Relaxed surfaces of Bi2TeS5 (Pmmn)

Miller indices refer to the conventional cell with roughly a = 5.4 Å, b = 12.7 Å, c = 6.5 Å. A slab's termination, or an adsorbate's site, needn't be the most stable one. Unless it was free, the lattice is the bulk crystal's, which may come from another functional.

A (001) slab (8 Bi, 20 S and 4 Te atoms), relaxed in r2SCAN+rVV10 with the first 10 atoms held:
32
Lattice="5.3251 0 0 0 12.6505 0 0 0 26.5365" pbc="T T F"
Te 3.994 9.488 11.12
Bi 3.994 0.863 11.443
Bi 3.994 5.462 11.443
S 3.994 7.834 12.848
S 3.994 11.141 12.848
S 1.331 1.509 13.688
S 1.331 4.816 13.688
Bi 1.331 7.189 15.094
Bi 1.331 11.787 15.094
Te 1.331 3.163 15.416
S 1.331 1.482 7.211
S 1.331 4.843 7.211
Bi 1.331 7.096 8.686
Bi 1.331 11.88 8.686
Te 1.331 3.163 8.863
S 3.994 6.956 9.308
S 3.994 12.02 9.308
S 3.994 3.163 9.612
S 1.331 9.488 10.564
S 1.331 0.596 10.802
S 1.331 5.729 10.802
S 3.994 6.922 15.734
S 3.994 12.054 15.734
S 3.994 3.163 15.973
S 1.331 9.488 16.924
S 1.331 0.631 17.229
S 1.331 5.695 17.229
Te 3.994 9.488 17.674
Bi 3.994 0.77 17.851
Bi 3.994 5.555 17.851
S 3.994 7.808 19.326
S 3.994 11.168 19.326

A (101) slab (12 Bi, 30 S and 6 Te atoms), relaxed in r2SCAN+rVV10 with the first 16 atoms held:
48
Lattice="8.3705 0 0 0 12.6505 0 0 0 25.6535" pbc="T T F"
S 5.271 0.589 11.339
S 5.271 5.736 11.339
S 5.484 9.488 11.514
S 1.969 7.834 12.067
S 1.969 11.141 12.067
Te 6.664 3.163 12.487
Bi 6.913 7.189 12.692
Bi 6.913 11.787 12.692
Bi 3.053 0.863 12.961
Bi 3.053 5.462 12.961
Te 3.302 9.488 13.166
S 7.997 1.509 13.587
S 7.997 4.816 13.587
S 4.482 3.163 14.139
S 4.695 6.915 14.315
S 4.695 12.061 14.315
S 0.225 0.672 6.984
S 0.225 5.653 6.984
S 0.236 9.488 7.308
S 5.273 7.761 7.61
S 5.273 11.215 7.61
Te 1.51 3.163 8.39
Bi 1.644 7.102 8.482
Bi 1.644 11.873 8.482
Te 6.592 9.488 8.613
Bi 6.449 0.747 8.658
Bi 6.449 5.578 8.658
S 2.817 1.474 9.523
S 2.817 4.851 9.523
S 7.915 3.163 9.758
S 8 7.001 10.106
S 8 11.975 10.106
S 1.966 0.676 15.547
S 1.966 5.65 15.547
S 2.051 9.488 15.896
S 7.149 7.799 16.131
S 7.149 11.176 16.131
Te 3.374 3.163 17.04
Bi 3.516 7.072 16.995
Bi 3.516 11.903 16.995
Bi 8.321 0.777 17.171
Bi 8.321 5.548 17.171
Te 0.085 9.488 17.263
S 4.692 1.435 18.044
S 4.692 4.89 18.044
S 1.359 3.163 18.345
S 1.37 6.998 18.67
S 1.37 11.978 18.67

A (100) slab (8 Bi, 20 S and 4 Te atoms), relaxed in r2SCAN+rVV10 with the first 16 atoms held:
32
Lattice="6.4583 0 0 0 12.6505 0 0 0 22.4477" pbc="T T F"
S 5.734 0.589 9.893
S 2.809 1.509 9.893
Te 1.081 3.163 9.893
S 2.809 4.816 9.893
S 5.734 5.736 9.893
Bi 1.403 7.189 9.893
S 6.01 9.488 9.893
Bi 1.403 11.787 9.893
Bi 5.055 0.863 12.555
S 0.449 3.163 12.555
Bi 5.055 5.462 12.555
S 0.725 6.915 12.555
S 3.649 7.834 12.555
Te 5.377 9.488 12.555
S 3.649 11.141 12.555
S 0.725 12.061 12.555
S 0.834 6.992 7.173
S 0.834 11.983 7.173
Bi 5.226 0.737 7.396
Bi 5.226 5.588 7.396
S 0.522 3.163 7.535
S 3.729 7.835 7.549
Te 5.466 9.488 7.496
S 3.729 11.14 7.549
S 2.73 1.51 14.899
S 2.73 4.815 14.899
S 5.936 9.488 14.912
Te 0.993 3.163 14.951
Bi 1.233 7.063 15.052
Bi 1.233 11.913 15.052
S 5.624 0.667 15.275
S 5.624 5.658 15.275

A (121) slab (16 Bi, 40 S and 8 Te atoms), relaxed in r2SCAN+rVV10 with the first 24 atoms held:
64
Lattice="8.3705 0 0 -1.5952 15.085 0 0 0 27.9348" pbc="T T F"
S 2.887 4.175 11.623
Bi 0.335 14.434 11.662
Bi 1.458 6.745 11.887
S 6.402 5.863 12.06
S 0.373 9.222 12.429
Bi 5.317 8.34 12.602
Bi 6.441 0.651 12.828
S 3.888 10.91 12.867
S 6.488 13.78 13.172
S 3.014 0.852 13.704
Te 1.681 2.837 13.683
S 3.1 7.226 13.814
S 0.288 5.621 14.121
S 0.373 11.995 14.231
Te 1.707 10.01 14.252
S 3.675 14.152 14.763
S 7.87 1.937 15.068
Bi 5.317 12.196 15.107
Bi 6.441 4.507 15.332
S 3.014 3.625 15.505
S 5.356 6.984 15.875
Bi 1.93 6.102 16.048
S 0.501 8.672 16.312
Bi 1.458 13.498 16.273
S -1 9.897 7.014
Te -1.505 14.346 7.283
S 8.179 1.589 7.58
S 3.808 3.724 7.812
S 6.67 6.407 8.293
Bi 5.19 9.119 8.253
Bi 5.286 1.731 8.474
S 3.938 11.527 8.679
S 0.209 6.819 8.856
Bi 0.408 9.472 9.03
Bi 1.655 2.936 9.347
S -1.143 13.237 9.356
S 2.993 0.799 9.525
Te 5.018 5.188 10.22
S 6.569 9.587 10.34
S 6.31 3.119 10.405
S 3.706 7.897 10.573
Te 5.072 12.355 10.596
S 3.75 14.314 10.662
S 0.34 1.357 11.359
S 3.048 11.49 16.576
Te 6.686 0.492 17.338
S 6.413 13.618 17.273
S -0.319 4.95 17.362
S 5.448 9.728 17.53
S 5.189 3.26 17.595
Te 6.74 7.659 17.715
S 0.394 12.048 18.41
Bi 1.733 9.911 18.588
S 2.936 14.695 18.579
Bi 2.979 3.375 18.904
S 3.179 6.028 19.079
S 7.82 1.32 19.256
Bi 6.472 11.116 19.46
S 5.088 6.44 19.641
Bi 6.569 3.728 19.682
S -0.42 9.123 20.123
S 3.58 11.258 20.354
Te 3.298 13.586 20.652
S 4.388 2.95 20.921
